Relaxed structures from a DFT study of Ruddlesden-Popper Sr4Ti3O10 with 1 Sn for Ti in 2 formula units; stress-free

They can include metastable forms, forms that only their symmetry keeps from distorting, and reference structures, such as a clean host or a free molecule. Many lattices were held, and may come from another functional. Learned potentials proposed many of the starting structures, and made any amorphous part.

A crystal, started in the Ruddlesden–Popper n = 3 structure (20 O, 1 Sn, 8 Sr and 5 Ti atoms), loosely relaxed in PBEsol with the lattice free:
34
Lattice="3.9069 3.9071 -0.0054 3.9082 -3.9084 0.0001 -1.9439 -1.9438 -14.1228" pbc="T T T"
Ti 1.938 1.932 -14.076
O 0.027 -2.065 -14.04
O 1.853 0.015 -14.044
O 5.842 -1.89 -12.161
Sr -0.009 -0.02 -12.182
Sr 3.899 -0.022 -12.182
O 2.033 -1.983 -12.149
O 0.019 -1.93 -10.252
O 1.992 0.014 -10.254
O 1.957 -3.901 -10.17
Ti 1.954 -1.971 -10.2
O 3.934 -1.961 -10.172
Ti 1.951 1.94 -10.17
Sr 0.019 -0.017 -8.459
Sr 3.905 0.003 -8.446
O 1.942 -1.899 -8.248
O 2.019 1.927 -8.243
O 3.873 -3.874 -6.021
O 3.958 -0.051 -5.937
Sr 1.988 -1.947 -5.805
Sr 5.874 -1.93 -5.799
Sn 0.01 0 -3.951
Ti 3.918 0 -3.99
O 2.02 0.296 -3.968
O 4.215 1.896 -3.97
O 3.617 -1.9 -3.871
O 5.816 -0.303 -3.868
Sr 1.941 -1.97 -1.875
O 0.074 -0.049 -1.903
O 3.874 0.053 -1.924
Sr 1.954 1.93 -1.876
O 4.049 -1.95 -0.014
Ti 3.887 -0.036 -0.013
O 5.879 0.129 -0.018

A crystal, started in the Ruddlesden–Popper n = 3 structure (SnSr8Ti5O20), relaxed in PBEsol with the lattice free:
{"group": "C2/m", "cell": {"a": 5.517, "b": 28.268, "c": 5.518, "beta": 90.0}, "sites": [["O", "4g", 0, 0.2901, 0], ["O", "4g", 0, 0.4294, 0], ["O", "4h", 0, 0.0723, 0.5], ["O", "4h", 0, 0.2102, 0.5], ["O", "4i", 0.1944, 0.5, 0.7085], ["O", "4i", 0.2085, 0, 0.8056], ["O", "8j", 0.2453, 0.3595, 0.2546], ["O", "8j", 0.2454, 0.1405, 0.2454], ["Sn", "2c", 0, 0, 0.5], ["Sr", "4g", 0, 0.0717, 0], ["Sr", "4g", 0, 0.2031, 0], ["Sr", "4h", 0, 0.2973, 0.5], ["Sr", "4h", 0, 0.4283, 0.5], ["Ti", "2b", 0, 0.5, 0], ["Ti", "4g", 0, 0.3591, 0], ["Ti", "4h", 0, 0.142, 0.5]]}

A crystal, started in the Ruddlesden–Popper n = 3 structure (SnSr8Ti5O20), relaxed in r2SCAN+rVV10 with the lattice free:
{"group": "C2/m", "cell": {"a": 5.524, "b": 28.327, "c": 5.524, "beta": 90.0}, "sites": [["O", "4g", 0, 0.2904, 0], ["O", "4g", 0, 0.4295, 0], ["O", "4h", 0, 0.072, 0.5], ["O", "4h", 0, 0.2099, 0.5], ["O", "4i", 0.1993, 0.5, 0.7121], ["O", "4i", 0.2121, 0, 0.8007], ["O", "8j", 0.2463, 0.3598, 0.2536], ["O", "8j", 0.2464, 0.1402, 0.2463], ["Sn", "2c", 0, 0, 0.5], ["Sr", "4g", 0, 0.0714, 0], ["Sr", "4g", 0, 0.2031, 0], ["Sr", "4h", 0, 0.2972, 0.5], ["Sr", "4h", 0, 0.4286, 0.5], ["Ti", "2b", 0, 0.5, 0], ["Ti", "4g", 0, 0.3593, 0], ["Ti", "4h", 0, 0.1417, 0.5]]}

A crystal, started in the Ruddlesden–Popper n = 3 structure (SnSr8Ti5O20), relaxed in LDA with the lattice free:
{"group": "C2/m", "cell": {"a": 5.463, "b": 28.018, "c": 5.464, "beta": 90.0}, "sites": [["O", "4g", 0, 0.2899, 0], ["O", "4g", 0, 0.4294, 0], ["O", "4h", 0, 0.0723, 0.5], ["O", "4h", 0, 0.2104, 0.5], ["O", "4i", 0.1924, 0.5, 0.7065], ["O", "4i", 0.2065, 0, 0.8076], ["O", "8j", 0.2449, 0.3595, 0.2551], ["O", "8j", 0.245, 0.1405, 0.2449], ["Sn", "2c", 0, 0, 0.5], ["Sr", "4g", 0, 0.0719, 0], ["Sr", "4g", 0, 0.2032, 0], ["Sr", "4h", 0, 0.2972, 0.5], ["Sr", "4h", 0, 0.4281, 0.5], ["Ti", "2b", 0, 0.5, 0], ["Ti", "4g", 0, 0.3591, 0], ["Ti", "4h", 0, 0.142, 0.5]]}
